Relaxed point defects in Si2ON2 (Cmc21)

Each is one defect in a periodic cell, named by the atoms that it adds and removes. Nearby atoms may have rearranged, and its site needn't be the most stable one. Unless it was free, the lattice is the bulk crystal's, which may come from another functional.

As in place of one Si atom (AsN64O32Si63, charge +1), relaxed in r2SCAN:
160
Lattice="-8.8851 0 9.7122 8.8851 0 9.7122 -8.8851 11.0029 0" pbc="T T T"
N -6.383 7.562 0.75
Si -2.882 1.927 2.436
Si -1.574 4.673 2.424
Si -6.009 7.414 2.428
Si -7.327 10.158 2.472
O -4.439 7.1 2.671
O -8.896 9.851 2.674
N -1.947 0.685 3.179
N 1.937 0.683 3.173
N -2.503 3.436 3.182
N -6.943 6.183 3.175
N -6.379 8.93 3.181
Si -6.014 3.589 4.84
Si -7.315 6.333 4.849
Si -1.577 0.83 4.855
Si 1.567 0.831 4.862
Si -2.871 3.582 4.856
Si -1.572 6.331 4.851
Si -11.755 9.081 4.856
Si -6.008 9.08 4.862
O -0.002 1.156 5.093
O -4.444 3.906 5.103
O -8.884 6.658 5.1
O -4.439 9.411 5.1
N -6.381 2.07 5.594
N -2.502 2.07 5.61
N 2.503 2.068 5.603
N -6.946 4.819 5.604
N -1.943 4.822 5.607
N -6.382 7.569 5.605
N -2.498 7.571 5.607
N -10.829 10.322 5.607
N -6.946 10.32 5.604
Si -5.984 1.955 7.245
Si -2.855 1.923 7.284
Si 2.871 1.92 7.281
Si -7.326 4.679 7.272
Si -1.57 4.676 7.279
Si 1.569 4.668 7.277
Si -11.752 7.426 7.281
Si -6.012 7.423 7.279
Si -2.871 7.42 7.278
Si -10.456 10.174 7.28
Si -7.314 10.171 7.282
Si -1.587 10.174 7.283
O -4.438 1.598 7.537
O 4.443 1.593 7.524
O -8.889 4.34 7.529
O -0.001 4.345 7.525
O -4.442 7.094 7.526
O -8.885 9.844 7.523
N -6.936 0.677 7.988
N -1.939 0.681 8.038
N 1.941 0.68 8.031
N -6.396 3.426 8.037
N -2.496 3.434 8.036
N 2.499 3.431 8.031
N -10.827 6.185 8.035
N -6.941 6.179 8.033
N -1.941 6.184 8.035
N 1.942 6.18 8.03
N -11.386 8.936 8.037
N -6.382 8.932 8.033
N -2.501 8.932 8.036
As -7.299 0.83 9.705
Si -1.567 0.826 9.711
Si 1.574 0.827 9.706
Si 7.253 0.828 9.712
Si -11.768 3.588 9.708
Si -5.995 3.626 9.692
Si -2.852 3.58 9.71
Si 2.865 3.578 9.706
Si -10.462 6.329 9.709
Si -7.32 6.338 9.704
Si -1.57 6.331 9.708
Si 1.566 6.321 9.701
Si -14.877 9.037 9.69
Si -11.747 9.084 9.71
Si -6.012 9.082 9.706
Si -2.873 9.071 9.708
O -13.33 9.424 9.948
O 0.002 1.153 9.957
O -8.927 1.252 10.011
O -4.431 3.91 9.952
O 4.434 3.916 9.953
O -8.889 6.655 9.956
O 0.001 6.667 9.951
O -4.439 9.409 9.957
N -6.339 2.088 10.479
N -2.498 2.068 10.465
N 2.502 2.067 10.459
N 6.357 2.071 10.468
N -10.832 4.818 10.464
N -6.946 4.819 10.46
N -1.934 4.821 10.464
N 1.933 4.818 10.458
N -11.391 7.571 10.461
N -6.384 7.568 10.458
N -2.498 7.569 10.466
N -15.848 10.275 10.475
N -10.828 10.322 10.468
N -6.941 10.319 10.46
N -1.936 10.317 10.461
Si -2.852 1.923 12.141
Si 2.866 1.923 12.132
Si -7.318 4.676 12.137
Si -1.57 4.677 12.139
Si 1.567 4.672 12.132
Si -11.751 7.425 12.138
Si -6.014 7.422 12.131
Si -2.873 7.421 12.138
Si -10.453 10.174 12.141
Si -7.312 10.172 12.131
Si -1.589 10.176 12.145
Si -5.992 1.925 12.186
O -4.43 1.586 12.388
O 4.435 1.597 12.394
O -8.885 4.339 12.376
O -0.001 4.346 12.387
O -4.444 7.093 12.38
O -8.882 9.844 12.383
N -1.931 0.684 12.897
N 1.939 0.682 12.888
N -6.379 3.437 12.892
N -2.499 3.436 12.891
N 2.497 3.435 12.886
N -10.825 6.185 12.889
N -6.944 6.182 12.887
N -1.942 6.186 12.893
N -11.383 8.935 12.893
N -6.382 8.932 12.885
N -2.509 8.935 12.892
Si -1.57 0.83 14.57
Si 1.568 0.829 14.555
Si -6.011 3.584 14.573
Si -2.867 3.583 14.565
Si -7.318 6.33 14.559
Si -1.571 6.332 14.566
Si -11.752 9.08 14.565
Si -6.007 9.074 14.553
O 0.003 1.155 14.825
O -4.44 3.905 14.812
O -8.886 6.658 14.809
O -4.443 9.409 14.815
N -2.497 2.072 15.321
N -6.943 4.821 15.316
N -1.942 4.822 15.32
N -6.388 7.57 15.314
N -2.499 7.571 15.321
N -10.822 10.32 15.324
N -6.943 10.317 15.311
Si -2.875 1.931 16.99
Si -1.577 4.675 16.993
Si -6.01 7.406 16.98
Si -7.326 10.13 16.959
O -4.441 7.1 17.24
O -8.89 9.868 17.264
N -2.503 3.435 17.749
N -6.388 8.926 17.741
N -1.944 0.687 17.75

As in place of one Si atom (AsN64O32Si63, atomic moments summing to 0.7 μB), relaxed in r2SCAN:
160
Lattice="-8.8851 0 9.7122 8.8851 0 9.7122 -8.8851 11.0029 0" pbc="T T T"
N -6.391 7.564 0.746
Si -1.585 4.677 2.438
Si -6.028 7.424 2.423
Si -7.357 10.17 2.432
Si -2.937 1.94 2.468
O -4.455 7.111 2.686
O -8.925 9.855 2.709
N -2.002 0.689 3.203
N 1.944 0.664 3.182
N -2.52 3.449 3.198
N -6.956 6.183 3.177
N -6.409 8.933 3.175
Si -6.017 3.574 4.833
Si -6.021 9.071 4.85
Si -1.582 0.836 4.86
Si 1.568 0.812 4.854
Si -2.874 3.599 4.871
Si -7.32 6.319 4.855
Si -1.574 6.346 4.863
Si -11.766 9.085 4.874
O -0.003 1.141 5.089
O -4.451 3.918 5.103
O -8.889 6.651 5.111
O -4.452 9.41 5.106
N -6.349 2.046 5.563
N 2.505 2.045 5.608
N -2.466 2.099 5.621
N -6.958 4.799 5.6
N -1.952 4.843 5.623
N -6.379 7.554 5.603
N -2.49 7.59 5.624
N -10.849 10.335 5.625
N -6.957 10.302 5.608
Si -5.946 1.913 7.226
Si 2.877 1.901 7.283
Si -2.809 1.953 7.293
Si -7.328 4.646 7.273
Si -1.564 4.698 7.292
Si 1.574 4.654 7.273
Si -11.755 7.43 7.3
Si -6.018 7.405 7.279
Si -2.865 7.444 7.295
Si -10.467 10.179 7.295
Si -7.325 10.159 7.281
Si -1.556 10.205 7.332
O 4.451 1.576 7.54
O -4.379 1.676 7.517
O -8.901 4.334 7.536
O 0.002 4.354 7.523
O -4.439 7.111 7.534
O -8.897 9.837 7.53
N -6.722 0.572 7.914
N 1.941 0.665 8.037
N -6.413 3.385 8.024
N 2.49 3.409 8.032
N -6.942 6.154 8.03
N 1.946 6.156 8.033
N -6.408 8.911 8.03
N -1.923 0.69 8.052
N -2.457 3.452 8.061
N -10.828 6.193 8.056
N -1.943 6.202 8.051
N -11.404 8.946 8.053
N -2.49 8.951 8.061
As -7.505 0.889 9.639
Si -1.572 0.832 9.729
Si 1.571 0.815 9.711
Si -6.012 3.564 9.691
Si -2.861 3.584 9.723
Si 2.836 3.581 9.708
Si 5.945 3.611 9.733
Si -10.474 6.337 9.731
Si -7.326 6.304 9.702
Si -1.579 6.338 9.727
Si 1.559 6.325 9.702
Si -14.925 9.075 9.689
Si -11.783 9.095 9.724
Si -6.042 9.056 9.703
Si -2.899 9.071 9.729
Si 7.205 0.864 9.827
O -4.443 3.899 9.93
O -4.474 9.383 9.947
O 0.003 1.147 9.972
O 4.385 3.995 9.952
O -8.895 6.637 9.967
O -0.007 6.674 9.955
O -13.361 9.429 9.955
O -9.122 1.267 10.503
N -6.35 2.054 10.471
N -2.491 2.078 10.487
N 2.505 2.059 10.46
N 6.188 2.081 10.486
N -10.857 4.826 10.482
N -6.952 4.791 10.452
N -1.954 4.831 10.487
N 1.888 4.808 10.457
N -6.397 7.542 10.454
N -11.398 7.587 10.482
N -2.511 7.568 10.481
N -15.897 10.295 10.455
N -10.853 10.332 10.485
N -6.96 10.301 10.458
N -2.016 10.318 10.498
Si 2.835 1.92 12.143
Si -7.323 4.647 12.129
Si 1.545 4.677 12.135
Si -6.023 7.398 12.125
Si -7.329 10.155 12.131
Si -6.011 1.899 12.151
Si -2.866 1.925 12.16
Si -1.59 4.68 12.16
Si -11.766 7.437 12.158
Si -2.883 7.425 12.155
Si -10.467 10.179 12.156
Si -1.612 10.185 12.162
O -4.437 1.585 12.399
O -8.898 4.343 12.383
O -0.021 4.349 12.405
O -4.453 7.076 12.382
O -8.899 9.825 12.383
O 4.391 1.601 12.471
N -1.935 0.688 12.92
N 1.905 0.672 12.875
N -6.391 3.412 12.893
N -2.51 3.436 12.916
N 2.476 3.438 12.879
N -10.834 6.194 12.903
N -6.95 6.158 12.879
N -1.955 6.189 12.914
N -11.396 8.948 12.918
N -6.388 8.912 12.868
N -2.524 8.933 12.914
Si -6.016 9.042 14.538
Si -1.563 0.84 14.595
Si 1.572 0.806 14.555
Si -6.019 3.558 14.566
Si -2.874 3.579 14.592
Si -7.315 6.306 14.553
Si -1.58 6.335 14.585
Si -11.757 9.102 14.595
O 0.012 1.161 14.841
O -4.45 3.889 14.826
O -8.882 6.654 14.811
O -4.457 9.397 14.821
N -6.952 4.797 15.311
N -1.96 4.829 15.344
N -6.371 7.533 15.304
N -2.495 7.581 15.342
N -6.98 10.264 15.259
N -2.484 2.078 15.36
N -10.834 10.344 15.367
Si -7.279 10.122 16.939
Si -2.86 1.931 17.035
Si -1.588 4.679 17.017
Si -6.007 7.383 16.981
O -4.437 7.074 17.242
O -8.859 9.905 17.269
N -6.401 8.878 17.732
N -1.901 0.719 17.825
N -2.53 3.453 17.779

Se in place of one N atom (N31O16SeSi32, charge +1), loosely relaxed in r2SCAN:
80
Lattice="8.8851 -5.5014 0 -8.8851 -5.5014 0 0 -5.5014 -9.7122" pbc="T T T"
Si -2.818 -12.955 -9.679
Si -1.568 -10.192 -9.7
Si 7.339 -10.204 -9.702
Si -2.849 -7.442 -9.706
O 0.036 -15.361 -9.506
O 4.473 -12.559 -9.483
O 0.001 -9.814 -9.48
O -4.39 -12.602 -9.442
N 2.58 -14.386 -9.078
N -6.934 -11.693 -9.036
N 1.973 -11.639 -9.002
N 2.521 -8.896 -8.977
N -2.443 -14.464 -8.922
N -1.887 -11.711 -8.935
N 6.934 -11.697 -8.935
N -2.509 -8.959 -8.935
Si 1.411 -6.577 -7.46
Si -5.866 -8.875 -7.435
Si -1.51 -11.867 -7.264
Si 1.627 -11.753 -7.321
Si -2.86 -9.147 -7.265
Si 2.928 -9.053 -7.307
Si 6.08 -9.118 -7.253
Si -1.639 -6.425 -7.267
O -0.109 -7.022 -7.163
O 0.08 -12.164 -7.027
O -4.456 -9.519 -7.035
O 4.488 -9.395 -7.025
Se -7.729 -9.935 -6.748
N 2.679 -12.925 -6.59
N 1.945 -10.246 -6.561
N 2.514 -7.518 -6.571
N -2.416 -13.12 -6.498
N -1.926 -10.367 -6.508
N -2.597 -7.621 -6.501
N -1.892 -4.891 -6.471
Si 1.581 -10.132 -4.882
Si -5.986 -7.379 -4.871
Si 2.865 -7.364 -4.885
Si -1.555 -10.214 -4.833
Si -2.884 -7.485 -4.811
Si 6.005 -7.436 -4.848
Si -1.656 -4.717 -4.759
O 4.437 -7.022 -4.673
O 0.009 -9.842 -4.609
Si 1.403 -4.591 -4.567
O -4.435 -7.135 -4.507
O -0.15 -4.33 -4.209
N -1.917 -11.731 -4.085
N 1.957 -11.651 -4.144
N -2.494 -8.99 -4.078
N 6.264 -8.971 -4.093
N -6.404 -8.881 -4.092
N 2.513 -8.884 -4.14
N -1.96 -6.25 -4.064
N 1.909 -6.15 -4.107
Si 2.878 -9.047 -2.467
Si -7.289 -6.311 -2.465
Si -2.844 -9.127 -2.402
Si -1.577 -6.368 -2.391
Si 7.345 -6.372 -2.416
Si 1.56 -6.309 -2.42
Si -2.891 -3.604 -2.398
Si 2.915 -3.548 -2.425
O 0.041 -12.183 -2.19
O -4.424 -9.441 -2.174
O 4.423 -9.394 -2.135
O 0.005 -6.656 -2.145
N -1.928 -10.371 -1.654
N 1.943 -10.289 -1.733
N 6.428 -7.611 -1.655
N -6.314 -7.526 -1.711
N 2.535 -7.52 -1.733
N 1.935 -4.775 -1.704
N -2.466 -7.627 -1.637
N -1.98 -4.86 -1.649
Si 2.912 -7.35 -0.082
Si -7.276 -4.652 -0.067
Si 1.571 -4.624 -0.025
Si 2.938 -1.906 -0.045

Se in place of one N atom (N31O16SeSi32, charge -1), loosely relaxed in r2SCAN:
80
Lattice="8.8851 -5.5014 0 -8.8851 -5.5014 0 0 -5.5014 -9.7122" pbc="T T T"
Si -2.916 -12.942 -9.688
Si -7.29 -10.186 -9.659
Si -1.607 -10.181 -9.702
Si 1.546 -10.207 -9.688
Si 7.306 -10.18 -9.678
Si 2.804 -7.435 -9.651
O 0.006 -15.353 -9.461
O -4.493 -12.676 -9.453
O -0.026 -9.919 -9.456
N 2.54 -14.394 -9.006
N -2.478 -8.91 -8.979
N -2.501 -14.435 -8.923
N -2.021 -11.678 -8.947
N 1.936 -11.714 -8.937
N 6.888 -11.678 -8.917
N 2.423 -8.951 -8.914
N -6.92 -11.653 -8.847
O -4.25 -7.991 -7.507
Si -5.653 -8.782 -7.438
Si 1.493 -11.894 -7.279
Si -1.645 -11.799 -7.275
Si 5.964 -9.077 -7.26
Si -2.874 -8.965 -7.292
Si -1.544 -6.309 -7.251
Si 2.793 -9.113 -7.245
O -0.083 -12.183 -7.078
O 0.041 -6.466 -7.116
Si 1.646 -6.204 -7.086
O 4.385 -9.396 -7.044
Se -4.775 -10.622 -6.684
N 2.277 -13.206 -6.491
N -2.562 -13.054 -6.506
N 1.913 -10.403 -6.507
N -1.872 -10.255 -6.547
N 6.866 -10.321 -6.499
N -2.168 -7.633 -6.388
N 2.394 -7.649 -6.441
Si 1.536 -4.838 -4.991
Si -1.57 -10.163 -4.861
Si -6.078 -7.554 -4.861
Si 1.568 -10.269 -4.828
Si -2.852 -7.459 -4.846
Si 2.836 -7.523 -4.792
Si 5.989 -7.436 -4.822
Si -1.614 -4.696 -4.838
O -4.475 -7.242 -4.741
O -0.024 -4.447 -4.644
O 0.008 -9.924 -4.548
O 4.411 -7.237 -4.502
N 1.958 -11.772 -4.071
N -1.99 -11.669 -4.1
N -6.477 -9.049 -4.105
N 2.492 -9.044 -4.071
N -2.482 -8.946 -4.052
N 6.408 -8.933 -4.076
N 1.916 -6.27 -4.073
N -2.061 -6.165 -4.048
Si -2.908 -9.103 -2.402
Si 2.847 -9.137 -2.401
Si -7.315 -6.378 -2.4
Si 1.498 -6.369 -2.432
Si -1.651 -6.336 -2.403
Si 7.297 -6.319 -2.43
Si -2.871 -3.569 -2.411
Si 2.808 -3.645 -2.432
O -0.016 -12.132 -2.2
O -4.487 -9.429 -2.199
O 4.436 -9.374 -2.155
O -0.077 -6.665 -2.188
N 2.374 -7.636 -1.705
N 6.434 -7.581 -1.673
N -1.982 -4.828 -1.652
N 1.971 -10.391 -1.623
N -1.973 -10.33 -1.637
N -6.452 -7.641 -1.625
N -2.557 -7.586 -1.646
N 1.916 -4.885 -1.644
Si 2.848 -7.393 -0.09
O 4.411 -6.979 -0.099
Si -2.904 -1.901 -0.016

Se in place of one N atom (N31O16SeSi32, charge -3), relaxed in r2SCAN:
80
Lattice="8.8851 -5.5014 0 -8.8851 -5.5014 0 0 -5.5014 -9.7122" pbc="T T T"
Si -2.889 -12.968 -9.701
Si 2.952 -12.911 -9.674
Si -1.57 -10.214 -9.686
Si 1.593 -10.163 -9.685
Si 2.803 -7.354 -9.628
O -4.458 -12.599 -9.48
O 4.527 -12.484 -9.512
Si -7.374 -10.07 -9.529
O -0.001 -9.886 -9.435
N -2.529 -14.492 -8.978
N 7.009 -11.704 -8.97
N -2.513 -8.965 -8.951
N -6.167 -8.915 -8.955
N -1.938 -11.733 -8.937
N 2 -11.657 -8.924
N 2.477 -8.906 -8.917
N -6.982 -11.638 -8.792
Se 0.276 -14.833 -7.559
Si -1.539 -11.848 -7.266
Si 6.061 -9.155 -7.284
Si -2.951 -9.125 -7.273
Si 2.887 -9.035 -7.251
Si -1.597 -6.42 -7.279
Si 1.638 -11.764 -7.243
O 4.467 -9.361 -7.071
Si -6.125 -9.053 -7.123
O -0.121 -7.05 -7.057
Si 1.385 -6.315 -7.053
O 0.041 -11.916 -6.962
O -4.489 -9.459 -7.01
N -2.391 -13.15 -6.526
N 2.626 -12.907 -6.491
N -2.011 -10.36 -6.519
N 1.989 -10.26 -6.476
N -2.606 -7.616 -6.526
N 2.522 -7.577 -6.473
N -2.115 -4.983 -6.444
Si 1.696 -4.783 -5.291
Si -1.59 -10.192 -4.863
Si 6.116 -7.513 -4.858
Si -1.481 -4.78 -4.861
Si 1.581 -10.132 -4.814
Si -6.038 -7.393 -4.793
Si -2.914 -7.449 -4.844
Si 2.93 -7.438 -4.823
O 0.099 -4.543 -4.688
O -0.02 -9.828 -4.631
O 4.542 -7.27 -4.622
O -4.448 -7.079 -4.49
N -1.917 -11.72 -4.117
N -2.541 -8.977 -4.097
N 6.549 -8.991 -4.081
N -6.489 -8.877 -4.1
N -1.923 -6.262 -4.076
N 2.172 -6.118 -4.082
N 1.958 -11.617 -4.034
N 2.482 -8.912 -4.018
Si 1.667 -6.29 -2.467
Si 2.755 -3.517 -2.454
Si -2.953 -9.109 -2.429
Si -1.511 -6.402 -2.421
Si 7.304 -6.33 -2.434
Si -2.779 -3.628 -2.433
Si 2.916 -9.074 -2.35
O 0.079 -6.678 -2.253
Si -7.284 -6.235 -2.348
O 0.002 -12.019 -2.199
O 4.523 -9.366 -2.247
O -4.535 -9.289 -2.198
N -2.177 -10.421 -1.674
N -2.455 -7.627 -1.653
N 6.497 -7.642 -1.664
N -6.485 -7.549 -1.59
N 2.563 -7.53 -1.641
N -1.913 -4.894 -1.649
N 1.928 -4.794 -1.643
N 2.126 -10.333 -1.534
O -0.024 -9.845 -0.488
Si 7.337 -4.686 -0.056
Si -2.816 -1.932 -0.009

Se in place of one N atom (N31O16SeSi32, charge -2, atomic moments summing to 0.5 μB), loosely relaxed in r2SCAN:
80
Lattice="8.8851 -5.5014 0 -8.8851 -5.5014 0 0 -5.5014 -9.7122" pbc="T T T"
Si -2.872 -12.979 -9.679
Si -1.575 -10.216 -9.685
Si -7.256 -10.134 -9.703
Si -2.815 -7.437 -9.703
Si 2.826 -7.371 -9.676
O -4.446 -12.629 -9.474
O 4.517 -12.507 -9.524
O -0.009 -9.869 -9.445
N 2.647 -14.403 -9.053
N 1.992 -11.645 -8.97
N -2.467 -14.488 -8.933
N -1.932 -11.734 -8.931
N 7.009 -11.709 -8.936
N -6.935 -11.611 -8.852
N -2.507 -8.965 -8.945
N 2.472 -8.893 -8.949
Si -1.536 -11.843 -7.259
Si 1.651 -11.739 -7.287
Si -2.932 -9.127 -7.274
Si 6.061 -9.14 -7.255
Si -6.104 -9.027 -7.283
Si 2.888 -8.994 -7.279
Si -1.57 -6.422 -7.245
Se 0.426 -14.748 -7.145
O -4.493 -9.426 -7.06
O 4.465 -9.35 -7.076
Si 1.493 -6.181 -7.075
O 0.055 -11.893 -6.986
O -0.04 -6.892 -7.025
N 2.67 -12.899 -6.572
N -2.391 -13.137 -6.507
N -2.016 -10.365 -6.505
N 1.996 -10.237 -6.518
N -2.558 -7.631 -6.505
N 2.554 -7.516 -6.507
N -2.063 -4.958 -6.44
Si 1.527 -4.792 -5.121
Si -1.571 -10.202 -4.855
Si 1.591 -10.136 -4.86
Si -6.045 -7.426 -4.876
Si -2.924 -7.49 -4.83
Si 6.094 -7.49 -4.845
Si 2.929 -7.408 -4.845
Si -1.571 -4.799 -4.794
O -0.002 -9.831 -4.639
O 4.53 -7.184 -4.601
O -4.474 -7.177 -4.506
O -0.014 -4.666 -4.409
N -6.523 -8.926 -4.182
N -1.892 -11.728 -4.101
N 1.949 -11.653 -4.111
N -2.518 -8.997 -4.082
N 6.468 -8.984 -4.071
N 2.515 -8.919 -4.082
N 2.095 -6.158 -4.065
N -2.025 -6.274 -4.037
Si 1.596 -6.306 -2.458
Si 2.767 -3.562 -2.505
Si -2.941 -9.128 -2.423
Si 2.918 -9.049 -2.418
Si -1.56 -6.412 -2.4
Si -7.279 -6.28 -2.432
Si 7.323 -6.344 -2.424
Si -2.804 -3.619 -2.41
O -4.53 -9.376 -2.256
O 0.021 -12.045 -2.177
O 4.499 -9.361 -2.199
O 0.024 -6.715 -2.213
N -2.092 -10.402 -1.656
N 2.075 -10.328 -1.662
N -6.433 -7.56 -1.662
N 2.543 -7.53 -1.684
N 1.893 -4.791 -1.677
N -2.484 -7.65 -1.633
N 6.496 -7.634 -1.648
N -1.943 -4.896 -1.641
O 0.02 -9.838 -0.14
Si 2.939 -7.379 -0.023
Si 7.335 -4.704 -0.027
Si 1.576 -4.644 -0.002

Se in place of one N atom (N31O16SeSi32, atomic moments summing to 0.5 μB), loosely relaxed in r2SCAN:
80
Lattice="8.8851 -5.5014 0 -8.8851 -5.5014 0 0 -5.5014 -9.7122" pbc="T T T"
Si -2.839 -12.939 -9.675
Si 7.329 -10.177 -9.71
Si -2.817 -7.428 -9.71
O 0.027 -15.327 -9.568
O -4.414 -12.594 -9.454
O 4.499 -12.589 -9.512
O 0.04 -9.879 -9.492
N 2.599 -14.432 -9.041
N -6.966 -11.688 -9.029
N 2.023 -11.664 -8.986
N -2.388 -8.917 -8.953
N 2.511 -8.901 -8.977
N -2.46 -14.448 -8.912
N -1.896 -11.701 -8.934
N 6.926 -11.659 -8.935
Si 1.362 -6.464 -7.431
Si -1.472 -11.867 -7.269
Si 1.679 -11.816 -7.311
Si -5.841 -9.102 -7.335
Si -2.734 -9.118 -7.288
Si 2.868 -9.016 -7.301
Si -1.654 -6.394 -7.262
Si 6.033 -9.093 -7.244
O -0.14 -7.029 -7.191
O 0.11 -12.21 -7.06
O -4.278 -9.493 -7.124
O 4.437 -9.297 -7.018
Se 0.785 -4.335 -6.79
N 2.697 -13.003 -6.591
N 1.95 -10.271 -6.56
N 2.443 -7.484 -6.566
N -2.41 -13.1 -6.497
N -1.807 -10.346 -6.52
N -2.552 -7.611 -6.487
N 6.838 -10.408 -6.437
Si 1.61 -10.145 -4.878
Si -5.995 -7.425 -4.891
Si 5.991 -7.414 -4.852
Si 2.844 -7.34 -4.895
Si -1.515 -10.205 -4.834
Si -2.889 -7.494 -4.818
O 4.422 -6.995 -4.693
Si -1.71 -4.714 -4.747
O 0.045 -9.852 -4.555
Si 1.328 -4.587 -4.647
O -4.444 -7.196 -4.494
O -0.21 -4.347 -4.156
N -1.92 -11.716 -4.093
N 1.985 -11.662 -4.146
N -2.465 -8.988 -4.082
N -6.472 -8.898 -4.098
N 2.531 -8.877 -4.146
N 6.234 -8.946 -4.086
N 1.878 -6.136 -4.122
N -2 -6.247 -4.048
Si 2.881 -9.042 -2.465
Si -7.279 -6.31 -2.471
Si -2.856 -9.117 -2.416
Si -1.583 -6.364 -2.391
Si 7.345 -6.353 -2.425
Si 1.56 -6.312 -2.425
Si -2.89 -3.587 -2.392
Si 2.883 -3.557 -2.445
O 0.04 -12.154 -2.208
O -4.44 -9.422 -2.222
O 4.428 -9.382 -2.123
O -0.001 -6.657 -2.149
N -1.953 -10.361 -1.658
N 1.959 -10.295 -1.736
N 6.445 -7.596 -1.663
N -6.339 -7.541 -1.706
N 2.523 -7.531 -1.715
N -1.978 -4.852 -1.652
N 1.955 -4.797 -1.694
N -2.476 -7.622 -1.633
Si -7.268 -4.641 -0.06
Si 2.931 -7.411 -0.043
Si -1.533 -4.693 0
Si 1.613 -4.665 -0.017
Si 2.905 -1.903 -0.035

Te in place of one Si atom (N32O16Si31Te, charge +2), loosely relaxed in r2SCAN:
80
Lattice="8.8851 -5.5014 0 -8.8851 -5.5014 0 0 -5.5014 -9.7122" pbc="T T T"
Si -1.565 -10.185 -9.703
Si 7.128 -10.153 -9.697
Si -2.821 -7.436 -9.707
O -4.494 -12.503 -9.502
O 4.497 -12.535 -9.492
O 0.007 -9.852 -9.451
O -0.188 -15.063 -9.35
N 1.947 -11.699 -8.971
N 6.979 -11.679 -8.95
N 2.529 -8.974 -8.973
N -2.649 -14.422 -8.947
N 2.656 -14.378 -8.927
N -1.954 -11.689 -8.946
N -2.49 -8.938 -8.945
N 1.843 -6.322 -8.945
Si -1.561 -11.841 -7.276
Si 1.568 -11.848 -7.293
Si -2.825 -9.088 -7.264
Si 2.867 -9.11 -7.284
Si -1.596 -6.315 -7.257
Si -5.939 -9.084 -7.199
Si 5.974 -9.064 -7.245
Si 1.538 -6.376 -7.209
O 0.009 -12.219 -7.061
O -4.395 -9.459 -6.992
O 4.419 -9.429 -6.97
O -0.025 -6.655 -6.986
N -6.952 -10.323 -6.57
N 1.908 -10.329 -6.551
N -2.512 -13.058 -6.517
N 2.537 -13.069 -6.54
N -1.883 -10.317 -6.522
N 6.933 -10.301 -6.53
N -2.517 -7.562 -6.526
N 2.517 -7.582 -6.545
Si 1.567 -10.172 -4.878
Si -5.987 -7.431 -4.867
Si 2.904 -7.415 -4.878
Si -1.577 -4.665 -4.854
Si 1.557 -4.677 -4.868
Si -1.548 -10.164 -4.843
Si -2.864 -7.416 -4.847
Si 6.031 -7.409 -4.841
O 0.019 -9.825 -4.56
O -4.436 -7.091 -4.58
O 4.457 -7.073 -4.586
O 0 -4.338 -4.624
N 2.546 -8.943 -4.151
N -1.916 -11.677 -4.089
N 1.924 -11.709 -4.147
N -6.375 -8.951 -4.133
N -2.492 -8.929 -4.101
N 6.397 -8.924 -4.094
N -1.939 -6.175 -4.1
N 1.936 -6.199 -4.129
Si 2.963 -9.034 -2.515
Si -7.337 -6.425 -2.515
Si 1.545 -6.351 -2.457
Si 2.872 -3.628 -2.462
Si -2.885 -9.063 -2.439
Si -1.576 -6.339 -2.427
Si 7.3 -6.315 -2.418
Si -2.82 -3.582 -2.423
O -4.449 -9.42 -2.182
O 4.481 -9.403 -2.158
O -0.008 -6.708 -2.186
O 0 -12.086 -2.11
N 1.987 -10.347 -1.834
N -1.973 -10.31 -1.66
N -6.413 -7.612 -1.706
N -2.524 -7.563 -1.666
N 2.487 -7.603 -1.678
N 6.422 -7.577 -1.663
N 1.939 -4.853 -1.691
N -1.919 -4.827 -1.665
Si 2.885 -2.009 -0.05
Si -2.914 -7.385 -0.001
Si 2.945 -7.327 -0.042
Si 1.561 -4.693 -0.018
Te -7.363 -4.633 -0.026

Te in place of one Si atom (N32O16Si31Te), loosely relaxed in r2SCAN:
80
Lattice="8.8851 -5.5014 0 -8.8851 -5.5014 0 0 -5.5014 -9.7122" pbc="T T T"
Si -3.01 -12.863 -9.678
O 4.455 -12.637 -9.651
Si -1.562 -10.187 -9.68
Si -2.84 -7.44 -9.7
O -4.574 -12.445 -9.51
Si 7.113 -10.116 -9.51
O 0.025 -9.912 -9.466
N 1.732 -6.25 -9.055
N 2.556 -14.452 -8.984
N 1.969 -11.738 -9.011
N 2.513 -8.966 -9.019
N -2.003 -11.678 -8.924
N 6.783 -11.669 -8.866
N -2.461 -8.93 -8.92
N 6.09 -8.887 -8.908
O -0.363 -15.275 -8.738
Si 1.58 -11.884 -7.339
Si -1.567 -11.833 -7.265
Si -5.993 -9.147 -7.316
Si -2.851 -9.092 -7.25
Si 2.816 -9.087 -7.331
Si 1.465 -6.343 -7.344
Si 5.914 -9.032 -7.202
Si -1.657 -6.305 -7.228
O 0.005 -12.202 -7.095
O -4.422 -9.47 -7.05
O -0.086 -6.642 -6.981
O 4.358 -9.359 -6.908
N 2.53 -13.124 -6.597
N -6.947 -10.368 -6.587
N 1.908 -10.356 -6.608
N 2.432 -7.572 -6.605
N -2.494 -13.04 -6.479
N -1.902 -10.315 -6.487
N 6.819 -10.309 -6.474
N -2.531 -7.586 -6.476
Si 1.611 -10.226 -4.922
Si -6.003 -7.521 -4.927
Si 2.894 -7.454 -4.943
Si 1.57 -4.752 -4.911
Si -1.518 -10.14 -4.816
Si -2.874 -7.426 -4.807
Si 6.053 -7.363 -4.803
Si -1.586 -4.658 -4.844
O 0.007 -4.412 -4.656
O 0.064 -9.836 -4.592
O -4.459 -7.173 -4.577
O 4.455 -7.071 -4.647
N 1.911 -11.792 -4.247
N -6.361 -9.034 -4.165
N 2.619 -9.004 -4.22
N 1.92 -6.269 -4.152
N 6.509 -8.854 -4.07
N -2.006 -6.143 -4.063
N -1.916 -11.623 -4.013
N -2.421 -8.903 -4.03
Si 3.048 -9.127 -2.558
Si -7.151 -6.391 -2.559
Si 1.532 -6.431 -2.484
Si 2.889 -3.695 -2.486
Si -2.852 -9.067 -2.368
Si -1.614 -6.326 -2.401
Si -2.692 -3.489 -2.406
Si 7.421 -6.227 -2.344
O 0.145 -11.886 -2.158
O -4.417 -9.487 -2.22
O 4.61 -9.105 -2.213
O -0.045 -6.711 -2.214
N -6.41 -5.046 -1.872
N -6.434 -7.714 -1.745
N 2.407 -7.716 -1.727
N 1.963 -4.935 -1.722
N -2.575 -7.532 -1.628
N 6.633 -7.543 -1.594
N -1.912 -4.808 -1.643
N -1.899 -10.251 -1.532
Te 1.213 -10.004 -0.275
Si 2.888 -7.459 -0.084
Si 2.784 -1.931 -0.078
Si 1.592 -4.729 -0.05
